Relaxed point defects in Mg2Ge3O8 (P4332)

Each is one defect in a periodic cell, named by the atoms that it adds and removes. Nearby atoms may have rearranged, and its site needn't be the most stable one. Unless it was free, the lattice is the bulk crystal's, which may come from another functional.

One O vacancy (Ge24Mg16O63, charge +2), relaxed in r2SCAN:
103
Lattice="8.2496 8.2496 0 8.2496 0 -8.2496 0 8.2496 -8.2496" pbc="T T T"
Mg 8.29 8.282 -16.463
Mg 10.926 10.697 -15.011
Mg 14.441 14.4 -14.419
O 13.206 13.171 -13.532
Ge 6.985 9.23 -13.405
Ge 13.392 11.357 -13.37
Ge 11.309 13.421 -13.378
O 11.388 11.435 -13.28
O 7.153 7.392 -13.188
Mg 12.279 16.447 -12.319
O 11.15 13.225 -11.557
O 7.493 9.216 -11.542
O 11.05 9.409 -11.542
O 13.126 11.173 -11.501
Ge 7.26 7.149 -11.358
Ge 11.312 11.345 -11.336
O 7.37 5.357 -11.195
O 9.153 7.425 -11.189
O 9.346 11.155 -11.238
O 5.395 7.429 -11.147
Ge 9.356 9.21 -11.019
Mg 10.358 6.142 -10.309
Mg 6.219 10.317 -10.315
Mg 14.408 10.324 -10.309
Mg 10.304 14.474 -10.324
O 11.14 11.437 -9.506
O 7.359 3.317 -9.431
O 7.157 7.125 -9.405
O 7.399 11.585 -9.417
Ge 9.237 3.084 -9.286
Ge 7.196 5.129 -9.287
Ge 5.159 7.22 -9.317
Ge 13.414 7.231 -9.319
O 9.119 9.505 -9.266
Ge 7.238 13.425 -9.297
O 9.168 5.051 -9.193
O 5.382 5.333 -9.194
Ge 9.266 11.37 -9.196
O 9.199 13.316 -9.176
O 3.344 7.063 -9.136
O 11.589 7.052 -9.11
O 5.342 9.107 -9.068
O 13.539 9.113 -9.063
Mg 12.397 12.354 -8.294
Mg 8.214 8.198 -8.123
O 9.346 3.256 -7.453
O 7.425 5.319 -7.404
O 1.276 7.043 -7.352
O 9.52 7.014 -7.355
O 9.407 11.546 -7.397
O 7.445 13.563 -7.395
O 5.107 7.289 -7.34
O 13.314 7.313 -7.312
Ge 13.345 9.29 -7.269
Ge 9.237 5.147 -7.202
Ge 3.104 7.179 -7.238
Ge 11.33 7.212 -7.226
Ge 5.176 9.26 -7.245
Ge 9.26 13.427 -7.166
O 3.012 5.228 -7.127
O 11.241 5.187 -7.126
O 3.299 8.974 -7.123
O 11.489 9.04 -7.102
O 7.038 0.875 -6.955
O 5.007 2.851 -7.035
O 7.034 9.207 -6.983
O 4.788 11.09 -7.048
Mg 10.297 10.295 -6.202
Mg 6.204 6.166 -6.149
O 1.214 5.043 -5.352
O 9.428 5.019 -5.385
O 5.004 4.919 -5.28
O 3.262 6.968 -5.344
O 11.474 6.977 -5.341
O 5.234 9.391 -5.26
O 5.155 1.087 -5.231
Ge 5.142 3.119 -5.152
Ge 7.224 9.306 -5.157
O 3.192 3.181 -5.053
Ge 3.101 5.161 -5.126
O 7.004 2.844 -5.016
O 9.042 9.462 -4.98
O 6.954 11.195 -5.034
O 7.078 7.417 -4.946
Mg 8.244 12.359 -4.162
Mg 8.241 4.115 -4.138
Mg 4.112 8.219 -4.138
O 4.948 2.921 -3.266
O 2.996 4.959 -3.303
O 2.856 1.208 -3.206
O 7.307 9.208 -3.195
Ge 7.231 7.213 -3.127
Ge 9.283 9.28 -3.091
O 1.132 3.014 -2.988
Ge 3.119 3.077 -3.049
O 9.113 7.462 -2.979
O 7.394 5.391 -2.934
O 5.341 7.38 -2.882
O 0.88 1.266 -1.205
O 2.918 3.228 -1.212
O 7.15 7.153 -1.135
O 5.427 5.363 -0.943
Mg 4.205 4.201 -0.108

One O vacancy (Ge24Mg16O63, charge +1, atomic moments summing to 0.7 μB), relaxed in r2SCAN:
103
Lattice="8.2496 8.2496 0 8.2496 0 -8.2496 0 8.2496 -8.2496" pbc="T T T"
Mg 10.851 10.648 -14.945
Mg 14.441 14.415 -14.409
Ge 7.293 9.29 -13.51
O 13.209 13.164 -13.531
Ge 13.383 11.35 -13.366
Ge 11.318 13.431 -13.372
O 11.387 11.437 -13.272
O 7.121 7.376 -13.191
Mg 12.332 8.221 -12.377
Mg 16.475 12.377 -12.399
O 11.146 13.217 -11.556
O 11.022 9.416 -11.534
O 13.12 11.161 -11.496
Ge 7.228 7.194 -11.379
O 7.423 9.188 -11.403
Ge 11.299 11.33 -11.33
O 7.359 5.383 -11.188
O 9.141 7.425 -11.197
O 9.329 11.171 -11.228
O 5.351 7.395 -11.136
Ge 9.293 9.219 -11.053
Mg 10.348 6.16 -10.328
Mg 6.197 10.318 -10.297
Mg 14.401 10.315 -10.291
Mg 10.313 14.472 -10.327
O 7.367 3.327 -9.451
O 11.136 11.45 -9.504
O 7.135 7.127 -9.394
O 7.388 11.58 -9.398
Ge 9.242 3.091 -9.298
Ge 7.195 5.146 -9.298
Ge 5.145 7.213 -9.315
Ge 13.397 7.234 -9.311
O 9.154 9.504 -9.267
Ge 7.227 13.419 -9.29
O 9.177 5.061 -9.199
O 5.378 5.326 -9.179
Ge 9.262 11.359 -9.197
O 9.192 13.315 -9.176
O 11.574 7.049 -9.107
O 3.331 7.055 -9.116
O 5.309 9.103 -9.056
O 13.488 9.112 -9.071
Mg 12.395 12.346 -8.289
Mg 0.059 8.267 -8.246
Mg 8.216 8.209 -8.142
O 9.351 3.269 -7.467
O 7.434 5.326 -7.41
O 9.403 11.536 -7.397
O 7.437 13.555 -7.39
O 1.268 7.031 -7.347
O 9.525 7.031 -7.349
O 5.096 7.281 -7.326
O 13.311 7.296 -7.323
Ge 9.245 5.159 -7.207
Ge 3.096 7.165 -7.224
Ge 11.34 7.224 -7.219
Ge 5.158 9.25 -7.236
Ge 13.397 9.296 -7.248
Ge 9.253 13.417 -7.164
O 7.028 0.882 -7.079
O 3.006 5.218 -7.126
O 11.243 5.199 -7.122
O 3.283 8.962 -7.105
O 11.523 9.041 -7.055
O 5.011 2.863 -7.048
O 7.023 9.196 -6.981
O 4.771 11.077 -7.037
Mg 10.305 10.295 -6.198
Mg 6.202 6.147 -6.148
O 1.215 5.018 -5.353
O 9.441 5.037 -5.388
O 5.317 1.117 -5.258
O 4.995 4.909 -5.28
O 3.253 6.953 -5.335
O 11.497 6.986 -5.33
O 5.227 9.38 -5.251
Ge 5.194 3.094 -5.157
Ge 7.218 9.297 -5.155
O 3.204 3.168 -5.052
Ge 3.11 5.139 -5.128
O 7.025 2.944 -5.028
O 9.038 9.448 -4.989
O 6.949 11.187 -5.03
O 7.073 7.407 -4.941
Mg 4.123 0.007 -4.132
Mg 8.257 4.143 -4.133
O 4.947 2.919 -3.261
O 2.989 4.956 -3.304
O 2.867 1.197 -3.236
O 7.305 9.204 -3.192
Ge 3.126 3.073 -3.065
Ge 7.219 7.214 -3.119
Ge 9.295 9.273 -3.104
O 1.133 3.008 -3.005
O 9.106 7.458 -2.97
O 7.385 5.393 -2.925
O 5.327 7.379 -2.881
O 0.897 1.269 -1.219
O 2.917 3.221 -1.228
O 7.136 7.15 -1.137
O 5.414 5.354 -0.942
Mg 4.185 4.19 -0.098

One Mg vacancy (Ge24Mg15O64, charge -2), relaxed in r2SCAN:
103
Lattice="8.2496 8.2496 0 8.2496 0 -8.2496 0 8.2496 -8.2496" pbc="T T T"
Mg 10.274 10.239 -14.505
Mg 14.468 14.435 -14.464
O 13.211 13.199 -13.589
Ge 7.235 9.262 -13.504
Ge 13.408 11.373 -13.374
O 11.374 11.451 -13.355
Ge 11.314 13.412 -13.387
O 9.039 9.409 -13.258
O 7.07 7.386 -13.194
Mg 12.354 16.459 -12.351
Mg 12.381 8.271 -12.325
O 13.146 11.243 -11.563
O 11.155 13.248 -11.569
O 7.301 9.181 -11.459
O 11.081 9.45 -11.496
Ge 7.219 7.199 -11.364
Ge 9.266 9.282 -11.361
O 9.347 11.245 -11.261
Ge 11.372 11.339 -11.336
O 7.368 5.369 -11.177
O 9.102 7.451 -11.217
O 5.335 7.346 -11.111
Mg 10.333 6.211 -10.353
Mg 6.192 10.329 -10.293
Mg 10.307 14.487 -10.292
O 9.097 9.519 -9.46
O 11.138 11.474 -9.52
O 7.466 3.254 -9.366
O 7.136 7.105 -9.382
O 7.376 11.603 -9.427
Ge 9.354 3.095 -9.278
Ge 7.203 5.062 -9.301
Ge 5.172 7.201 -9.28
Ge 13.376 7.23 -9.309
Ge 9.26 11.347 -9.273
Ge 7.221 13.446 -9.262
O 9.203 5.075 -9.199
O 5.399 5.305 -9.153
O 9.185 13.317 -9.194
O 3.357 7.066 -9.112
O 11.55 7.078 -9.108
Mg 15.467 9.437 -9.137
O 5.342 9.102 -9.044
O 13.5 9.097 -9.034
Mg 12.413 12.308 -8.323
Mg 8.245 8.269 -8.233
Mg 4.167 12.371 -8.229
O 9.47 3.284 -7.453
O 9.418 11.529 -7.454
O 7.44 5.279 -7.401
O 9.485 7.049 -7.361
O 7.451 13.517 -7.384
O 1.291 7 -7.318
O 5.091 7.301 -7.317
O 13.258 7.304 -7.281
Ge 9.258 5.157 -7.212
Ge 3.065 7.225 -7.223
Ge 11.306 7.223 -7.211
Ge 5.178 9.289 -7.216
Ge 13.334 9.284 -7.217
Ge 9.279 13.438 -7.189
O 6.972 0.949 -7.062
O 3.063 5.206 -7.111
O 11.231 5.261 -7.132
O 3.3 9.041 -7.088
O 11.456 9.05 -7.059
O 4.969 2.86 -7.03
O 7.062 9.137 -6.959
O 5.019 11.108 -7.033
Mg 6.215 6.176 -6.163
Mg 10.271 10.333 -6.19
O 1.227 4.974 -5.364
O 9.415 5.04 -5.392
O 5.023 4.92 -5.274
O 3.282 6.993 -5.314
O 11.443 6.99 -5.316
O 5.235 1.113 -5.237
Ge 5.181 3.1 -5.157
Ge 3.124 5.174 -5.151
O 5.253 9.369 -5.246
O 3.208 3.18 -5.052
Ge 7.216 9.3 -5.116
O 7 2.913 -5.035
O 9.045 9.453 -4.965
O 6.986 11.179 -5.045
O 7.072 7.403 -4.916
Mg 8.224 4.15 -4.137
Mg 8.22 12.349 -4.128
O 4.954 2.951 -3.264
O 2.995 4.997 -3.323
O 2.889 1.205 -3.234
Ge 3.133 3.102 -3.089
Ge 7.219 7.222 -3.092
O 7.341 9.17 -3.12
Ge 9.313 9.253 -3.081
O 1.182 3.032 -3.01
O 9.14 7.432 -3.003
O 7.365 5.397 -2.911
O 5.299 7.311 -2.881
O 2.983 3.254 -1.262
O 0.943 1.279 -1.215
O 7.096 7.19 -1.144
O 5.392 5.345 -0.86

One Ge vacancy (Ge23Mg16O64, charge -4), relaxed in r2SCAN:
103
Lattice="8.2496 8.2496 0 8.2496 0 -8.2496 0 8.2496 -8.2496" pbc="T T T"
Mg 8.263 8.239 -16.469
Mg 10.297 10.278 -14.43
Mg 14.414 14.445 -14.427
O 13.239 13.188 -13.573
Ge 7.256 9.279 -13.409
Ge 13.393 11.357 -13.448
O 11.444 11.464 -13.404
Ge 11.346 13.372 -13.381
O 9.049 9.378 -13.268
O 7.019 7.39 -13.197
Mg 12.345 16.468 -12.367
Mg 8.296 12.358 -12.321
O 11.164 9.41 -11.555
O 13.178 11.197 -11.641
O 11.2 13.235 -11.563
O 7.278 9.165 -11.47
Ge 7.255 7.206 -11.39
O 9.107 7.401 -11.367
O 9.479 11.196 -11.386
O 7.349 5.362 -11.195
Ge 9.345 9.309 -11.246
Ge 11.333 11.302 -11.2
O 5.323 7.333 -11.127
Mg 10.316 6.289 -10.344
Mg 6.17 10.273 -10.321
Mg 14.282 10.412 -10.277
Mg 10.261 14.376 -10.291
O 9.213 9.27 -9.507
O 11.721 11.313 -9.515
O 7.386 3.327 -9.424
O 7.146 7.111 -9.395
Ge 9.282 3.085 -9.275
Ge 7.219 5.156 -9.298
Ge 5.133 7.193 -9.31
Ge 13.411 7.267 -9.299
O 9.2 5.071 -9.206
O 6.811 11.587 -9.239
Ge 7.22 13.267 -9.238
O 5.408 5.334 -9.12
O 3.312 7.045 -9.126
O 11.571 7.128 -9.108
O 5.273 9.061 -9.071
O 9.075 13.442 -9.13
O 13.555 9.126 -9.024
Mg 4.291 12.332 -8.356
Mg 8.29 8.319 -8.255
Mg 4.148 4.136 -8.213
O 9.415 3.26 -7.456
O 7.463 5.298 -7.394
O 9.508 7.041 -7.343
O 1.263 7.08 -7.318
O 5.067 7.29 -7.323
O 13.298 7.349 -7.284
O 7.391 13.63 -7.349
Ge 9.291 5.156 -7.208
O 11.268 5.237 -7.173
Ge 3.055 7.216 -7.218
Ge 11.334 7.23 -7.229
Ge 5.168 9.271 -7.249
Ge 13.391 9.312 -7.212
O 9.316 11.571 -7.183
Ge 9.209 13.31 -7.241
O 3.03 5.275 -7.104
O 3.272 9.044 -7.102
O 5.003 11.081 -7.058
O 7.038 0.912 -6.986
O 5.039 2.884 -7.001
O 11.517 9.048 -7.02
O 7.041 9.078 -6.983
Mg 10.268 10.318 -6.259
Mg 6.217 6.177 -6.157
O 9.446 5.018 -5.392
O 4.988 4.938 -5.274
O 1.204 5.187 -5.333
O 3.293 7.007 -5.329
O 11.478 6.957 -5.33
O 5.261 9.343 -5.284
O 5.243 1.134 -5.234
Ge 7.226 9.288 -5.167
Ge 5.179 3.121 -5.132
O 3.166 3.206 -5.051
Ge 3.056 5.2 -5.145
O 6.984 11.166 -5.057
O 7 2.938 -4.987
O 9.053 9.401 -4.98
O 7.085 7.388 -4.897
Mg 8.247 12.402 -4.231
Mg 4.139 8.241 -4.132
O 4.905 2.928 -3.274
O 2.965 5.004 -3.302
O 2.849 1.203 -3.236
O 7.295 9.23 -3.176
Ge 3.095 3.107 -3.095
Ge 7.214 7.191 -3.063
Ge 9.272 9.265 -3.096
O 1.114 3.016 -3.011
O 9.115 7.45 -2.956
O 7.357 5.373 -2.921
O 5.32 7.388 -2.879
O 2.928 3.231 -1.266
O 0.898 1.265 -1.2
O 7.114 7.217 -1.156
O 5.375 5.463 -0.888

One Ge vacancy (Ge23Mg16O64, charge -3, atomic moments summing to 0.9 μB), loosely relaxed in r2SCAN:
103
Lattice="8.2496 8.2496 0 8.2496 0 -8.2496 0 8.2496 -8.2496" pbc="T T T"
Mg 8.257 8.245 -16.483
Mg 10.302 10.293 -14.432
Mg 14.431 14.444 -14.416
O 13.241 13.19 -13.566
Ge 7.254 9.28 -13.411
Ge 13.391 11.36 -13.433
O 11.442 11.463 -13.374
Ge 11.347 13.379 -13.375
O 9.056 9.382 -13.262
O 7.058 7.39 -13.18
Mg 12.342 16.468 -12.365
Mg 8.294 12.361 -12.323
O 13.187 11.206 -11.617
O 11.205 13.241 -11.557
O 7.299 9.184 -11.457
O 11.162 9.418 -11.538
Ge 7.248 7.226 -11.366
O 9.471 11.205 -11.358
O 9.12 7.449 -11.272
Ge 9.343 9.344 -11.298
O 7.369 5.39 -11.184
Ge 11.345 11.321 -11.193
O 5.331 7.356 -11.121
Mg 10.339 6.257 -10.335
Mg 6.144 10.283 -10.323
Mg 14.307 10.395 -10.279
Mg 10.266 14.385 -10.297
O 9.214 9.296 -9.496
O 11.662 11.324 -9.491
O 7.388 3.334 -9.43
O 7.144 7.129 -9.384
Ge 9.283 3.084 -9.273
Ge 7.226 5.162 -9.292
Ge 5.128 7.203 -9.303
Ge 13.411 7.255 -9.302
O 6.862 11.571 -9.256
Ge 7.206 13.268 -9.261
O 9.202 5.072 -9.201
O 5.414 5.347 -9.128
O 3.308 7.052 -9.122
O 11.571 7.129 -9.108
O 5.266 9.068 -9.062
O 9.082 13.42 -9.146
O 13.569 9.115 -9.027
Mg 4.271 12.334 -8.341
Mg 4.174 4.138 -8.222
Mg 8.273 8.302 -8.226
O 9.415 3.262 -7.455
O 7.466 5.305 -7.394
O 7.394 13.612 -7.359
O 9.515 7.046 -7.349
O 1.256 7.076 -7.322
O 5.058 7.291 -7.312
O 13.306 7.339 -7.284
Ge 9.212 13.367 -7.286
Ge 9.293 5.156 -7.204
O 11.267 5.236 -7.166
Ge 3.057 7.222 -7.22
Ge 11.343 7.222 -7.224
Ge 5.158 9.279 -7.24
Ge 13.401 9.302 -7.217
O 9.324 11.56 -7.233
O 3.008 5.264 -7.126
O 3.263 9.044 -7.091
O 7.047 0.902 -6.984
O 5.046 2.874 -7.008
O 11.525 9.042 -7.032
O 7.034 9.095 -6.98
O 4.99 11.087 -7.046
Mg 6.22 6.175 -6.156
Mg 10.287 10.291 -6.248
O 9.449 5.018 -5.389
O 1.189 5.079 -5.392
O 4.978 4.932 -5.297
O 3.25 6.99 -5.33
O 11.477 6.961 -5.328
O 5.253 9.345 -5.273
O 5.253 1.124 -5.233
Ge 3.061 5.176 -5.167
Ge 7.218 9.286 -5.161
Ge 5.184 3.114 -5.141
O 3.167 3.196 -5.07
O 6.983 11.168 -5.057
O 7.005 2.934 -4.992
O 9.047 9.415 -4.987
O 7.086 7.39 -4.904
Mg 8.222 12.396 -4.196
Mg 4.121 8.23 -4.133
O 4.898 2.937 -3.287
O 2.941 4.995 -3.331
O 2.848 1.204 -3.243
O 7.298 9.224 -3.177
Ge 3.088 3.102 -3.101
Ge 7.213 7.188 -3.072
Ge 9.272 9.264 -3.097
O 1.111 3.012 -3.012
O 9.113 7.449 -2.96
O 7.351 5.371 -2.933
O 5.319 7.386 -2.882
O 2.926 3.239 -1.273
O 0.897 1.265 -1.202
O 7.118 7.186 -1.156
O 5.364 5.444 -0.898

One interstitial O atom (Ge24Mg16O65, charge -2), loosely relaxed in r2SCAN:
105
Lattice="8.2496 8.2496 0 8.2496 0 -8.2496 0 8.2496 -8.2496" pbc="T T T"
Mg 10.596 10.326 -14.461
Mg 14.446 14.395 -14.369
Ge 7.345 9.276 -13.415
O 13.193 13.226 -13.427
Ge 11.317 13.467 -13.282
O 7.194 7.371 -13.206
O 9.174 9.452 -13.236
Ge 13.357 11.376 -13.214
O 11.335 11.508 -13.068
Mg 4.171 8.214 -12.291
Mg 12.351 8.212 -12.317
Mg 8.263 12.37 -12.307
O 7.37 9.161 -11.453
O 11.164 13.315 -11.461
Ge 7.293 7.149 -11.377
O 11.174 9.446 -11.362
Ge 9.355 9.266 -11.312
O 13.179 11.355 -11.329
O 7.499 5.33 -11.191
O 5.413 7.165 -11.2
O 9.184 7.442 -11.21
O 9.44 11.231 -11.205
Ge 11.354 11.392 -11.207
Mg 10.356 6.183 -10.291
Mg 6.193 10.342 -10.306
Mg 14.424 10.334 -10.251
Mg 10.241 14.521 -10.31
O 7.546 11.654 -9.639
O 7.466 3.265 -9.385
O 7.216 7.003 -9.395
O 9.112 9.496 -9.4
O 11.168 11.477 -9.392
O 5.464 5.141 -9.275
Ge 7.291 5.088 -9.293
Ge 5.175 7.004 -9.342
Ge 13.408 7.257 -9.254
O 5.409 8.791 -9.261
Ge 7.209 13.411 -9.284
Ge 9.328 3.044 -9.224
O 3.347 6.964 -9.181
Ge 9.294 11.327 -9.222
O 9.23 5.047 -9.139
O 11.576 7.1 -9.063
O 9.214 13.363 -9.136
O 13.556 9.124 -8.998
O 5.383 11.103 -8.805
Mg 4.202 4.115 -8.226
Mg 0.09 8.274 -8.203
Mg 8.141 8.274 -8.197
Mg 4.168 12.394 -8.242
Ge 5.126 9.752 -7.722
O 9.502 3.239 -7.397
O 7.465 5.24 -7.37
O 5.078 6.967 -7.429
O 1.366 7.073 -7.356
O 9.351 11.521 -7.406
O 7.454 13.577 -7.382
O 9.471 7.075 -7.335
Ge 3.232 7.189 -7.278
Ge 9.282 5.145 -7.161
Ge 11.298 7.255 -7.175
O 13.32 7.328 -7.249
O 3.421 9.006 -7.249
Ge 13.435 9.271 -7.169
Ge 9.289 13.448 -7.202
O 3.005 5.188 -7.111
O 11.24 5.295 -7.071
O 7.098 0.895 -6.978
O 5.061 2.848 -7.016
O 11.524 9.071 -7.041
O 6.828 9.231 -7.021
O 4.487 11.136 -6.661
Mg 10.274 10.301 -6.194
Mg 6.231 6.152 -6.147
O 1.22 5.063 -5.381
O 3.31 6.991 -5.357
O 5.016 4.904 -5.275
O 9.428 5.061 -5.333
O 11.45 7.038 -5.276
O 5.305 1.09 -5.229
Ge 3.12 5.172 -5.155
Ge 7.078 9.345 -5.182
Ge 5.207 3.09 -5.144
O 3.177 3.197 -5.078
O 7.038 2.91 -4.987
O 8.938 9.477 -5.04
O 6.94 11.264 -5.05
O 7.026 7.449 -4.935
O 5.251 9.477 -4.899
Mg 8.28 12.356 -4.197
O 2.855 1.204 -3.292
O 4.929 2.916 -3.316
O 2.979 4.995 -3.329
Ge 3.121 3.095 -3.086
Ge 7.211 7.263 -3.11
O 7.326 9.235 -3.146
Ge 9.273 9.302 -3.143
O 1.134 2.991 -3.027
O 9.101 7.486 -3.027
O 7.372 5.451 -2.934
O 5.334 7.385 -2.821
O 2.886 3.283 -1.28
O 0.961 1.233 -1.211
O 7.177 7.175 -1.116
O 5.402 5.431 -0.859

One interstitial O atom (Ge24Mg16O65, charge -1, atomic moments summing to 0.9 μB), loosely relaxed in r2SCAN:
105
Lattice="8.2496 8.2496 0 8.2496 0 -8.2496 0 8.2496 -8.2496" pbc="T T T"
Mg 10.428 10.287 -14.427
Mg 14.443 14.389 -14.376
Ge 7.297 9.259 -13.419
O 13.212 13.25 -13.37
Ge 11.332 13.451 -13.31
O 7.158 7.363 -13.194
O 9.121 9.423 -13.227
Ge 13.423 11.404 -13.206
O 11.403 11.464 -13.177
Mg 8.251 12.382 -12.352
Mg 4.157 8.21 -12.308
Mg 12.38 8.24 -12.329
O 7.352 9.147 -11.453
O 11.142 13.259 -11.496
Ge 7.267 7.144 -11.369
O 11.141 9.448 -11.409
Ge 9.323 9.253 -11.312
O 13.164 11.305 -11.344
Ge 11.333 11.363 -11.256
O 7.456 5.33 -11.177
O 5.387 7.204 -11.167
O 9.157 7.433 -11.2
O 9.382 11.229 -11.211
Mg 6.235 10.335 -10.357
Mg 10.348 6.185 -10.3
Mg 14.431 10.324 -10.252
Mg 10.282 14.502 -10.313
O 7.466 11.619 -9.457
O 7.448 3.269 -9.382
O 7.195 7.012 -9.382
O 9.107 9.495 -9.409
O 11.15 11.462 -9.436
Ge 7.266 5.09 -9.281
Ge 5.174 7.04 -9.321
Ge 13.404 7.239 -9.26
Ge 7.235 13.432 -9.264
Ge 9.312 3.045 -9.241
O 5.435 5.178 -9.223
O 3.348 7.034 -9.163
O 5.452 8.843 -9.209
Ge 9.287 11.322 -9.213
O 9.215 13.351 -9.15
O 9.218 5.043 -9.149
O 11.578 7.07 -9.067
O 13.549 9.109 -9.012
O 5.175 11.014 -8.932
Mg 12.363 4.189 -8.252
Mg 4.168 4.084 -8.244
Mg 0.071 8.269 -8.212
Mg 8.171 8.26 -8.204
Ge 5.174 9.675 -7.591
O 9.492 3.242 -7.414
O 7.457 5.243 -7.368
O 1.374 7.104 -7.356
O 5.085 7.093 -7.398
O 9.397 11.539 -7.4
O 7.486 13.609 -7.37
O 9.478 7.058 -7.341
Ge 3.225 7.239 -7.256
O 13.312 7.318 -7.256
Ge 9.275 5.145 -7.171
Ge 11.302 7.25 -7.177
O 3.431 9.098 -7.179
Ge 13.424 9.268 -7.187
Ge 9.316 13.462 -7.198
O 3.027 5.227 -7.123
O 11.245 5.284 -7.064
O 11.517 9.065 -7.055
O 7.082 0.886 -6.984
O 5.049 2.844 -7.028
O 6.918 9.261 -7.016
O 4.892 11.292 -6.758
Mg 6.219 6.162 -6.158
Mg 10.279 10.293 -6.187
O 9.442 5.031 -5.35
O 1.242 5.087 -5.379
O 3.314 7.016 -5.351
O 5.016 4.911 -5.282
O 11.442 7.026 -5.281
O 5.287 1.089 -5.238
Ge 5.196 3.092 -5.158
Ge 3.132 5.192 -5.155
Ge 7.123 9.34 -5.157
O 3.18 3.202 -5.081
O 7.022 2.899 -4.99
O 8.974 9.441 -5.022
O 5.264 9.481 -5.008
O 6.999 11.247 -4.951
O 7.035 7.435 -4.935
Mg 0.066 4.147 -4.17
O 2.863 1.202 -3.277
O 4.929 2.92 -3.318
O 2.975 4.996 -3.332
Ge 3.115 3.096 -3.101
Ge 7.217 7.236 -3.111
O 7.323 9.204 -3.145
Ge 9.283 9.281 -3.13
O 1.134 2.984 -3.02
O 9.107 7.462 -3.005
O 7.374 5.413 -2.914
O 5.334 7.362 -2.829
O 2.884 3.287 -1.287
O 0.953 1.232 -1.207
O 7.169 7.162 -1.12
O 5.42 5.398 -0.839

One interstitial Ge atom (Ge25Mg16O64, charge +4), relaxed in r2SCAN:
105
Lattice="8.2496 8.2496 0 8.2496 0 -8.2496 0 8.2496 -8.2496" pbc="T T T"
Mg 10.245 10.338 -14.451
Mg 14.42 14.494 -14.361
O 13.256 13.18 -13.544
Ge 7.235 9.301 -13.424
O 11.507 11.418 -13.356
Ge 11.344 13.445 -13.409
Ge 13.404 11.402 -13.323
O 7.117 7.416 -13.172
O 9.059 9.462 -13.219
Mg 12.369 16.494 -12.369
Mg 8.287 4.223 -12.338
O 11.22 13.208 -11.576
O 11.132 9.501 -11.486
O 13.239 11.198 -11.504
Ge 7.228 7.228 -11.354
O 7.334 9.211 -11.427
Ge 9.3 9.263 -11.363
Ge 11.389 11.355 -11.318
O 7.339 5.41 -11.166
O 9.121 7.462 -11.19
O 9.351 11.288 -11.199
O 5.336 7.396 -11.12
Mg 6.109 10.294 -10.371
Mg 10.338 6.213 -10.339
Mg 10.334 14.46 -10.334
Mg 14.462 10.325 -10.247
O 9.167 9.528 -9.45
O 11.206 11.509 -9.467
O 7.404 3.345 -9.435
O 7.124 7.155 -9.371
Ge 7.179 13.426 -9.395
Ge 9.281 3.097 -9.284
Ge 7.222 5.159 -9.281
Ge 5.158 7.22 -9.319
Ge 13.388 7.237 -9.302
Ge 9.388 11.305 -9.303
O 9.203 5.078 -9.204
O 7.267 11.507 -9.156
O 5.398 5.365 -9.12
O 3.326 7.097 -9.083
O 11.587 7.063 -9.124
O 5.294 9.132 -9.055
O 13.588 9.092 -9.061
O 9.129 13.256 -9.133
Mg 8.241 0.086 -8.261
Mg 8.347 8.213 -8.288
Mg 4.212 4.135 -8.243
O 9.433 3.28 -7.471
O 7.47 5.31 -7.405
O 1.215 7.081 -7.386
O 9.155 11.394 -7.383
O 9.536 7.042 -7.34
O 13.336 7.301 -7.335
O 5.106 7.385 -7.293
Ge 5.07 9.282 -7.278
O 7.382 13.277 -7.264
O 2.947 5.227 -7.164
Ge 9.284 5.157 -7.223
Ge 11.353 7.228 -7.23
Ge 3.065 7.265 -7.231
Ge 13.426 9.297 -7.236
O 5.302 11.202 -7.189
Ge 7.229 11.355 -7.23
Ge 9.3 13.512 -7.18
O 5.022 2.862 -7.054
O 11.28 5.246 -7.125
O 11.541 9.046 -7.122
O 3.252 9.115 -7.075
O 7.191 9.43 -7.076
O 7.053 0.899 -6.988
Mg 6.2 6.121 -6.214
Mg 10.372 10.235 -6.171
O 1.201 5.041 -5.402
O 9.49 4.997 -5.399
O 3.235 7.008 -5.377
O 5.254 1.128 -5.255
O 4.967 4.934 -5.34
O 11.52 6.996 -5.337
O 5.326 9.45 -5.327
O 7.076 11.312 -5.302
Ge 5.173 3.11 -5.178
Ge 7.279 9.199 -5.155
O 3.177 3.208 -5.086
Ge 3.112 5.175 -5.139
O 6.987 2.928 -5.025
O 7.075 7.38 -4.994
O 9.056 9.42 -5.008
Mg 8.26 4.117 -4.215
Mg 4.123 8.249 -4.125
O 2.871 1.211 -3.269
O 4.922 2.993 -3.292
O 2.939 4.997 -3.338
O 7.293 9.231 -3.259
Ge 3.104 3.104 -3.103
Ge 7.23 7.193 -3.144
Ge 9.32 9.283 -3.096
O 1.121 3 -3.031
O 7.383 5.342 -2.962
O 9.082 7.451 -2.973
O 5.376 7.361 -2.885
O 2.917 3.214 -1.285
O 0.871 1.273 -1.24
O 7.163 7.072 -1.105
O 5.403 5.324 -0.918
Mg 4.089 4.162 -0.098
